Relaxed structures from a DFT study of the gas-phase silylation IrCl(CO)3 + SiH4 → Ir(SiH3)(CO)3 + HCl

They can include metastable forms and fragments. Learned potentials proposed many of the starting structures.

An intermediate (3 C, 1 Cl, 4 H, 1 Ir, 3 O and 1 Si atoms, singlet), relaxed in ωB97X-D3(BJ):
13
pbc="F F F"
Ir -0.251 0.337 -0.389
C 0.43 1.682 0.739
O 0.82 2.474 1.456
C -1.11 1.469 -1.85
O -1.675 2.053 -2.633
C 1.468 -0.217 -1.265
O 2.421 -0.619 -1.719
Cl -1.222 -1.566 -1.437
Si 0.117 -1.26 1.374
H -1.625 0.481 0.433
H 1.055 -2.32 0.919
H -1.159 -1.883 1.792
H 0.731 -0.63 2.58
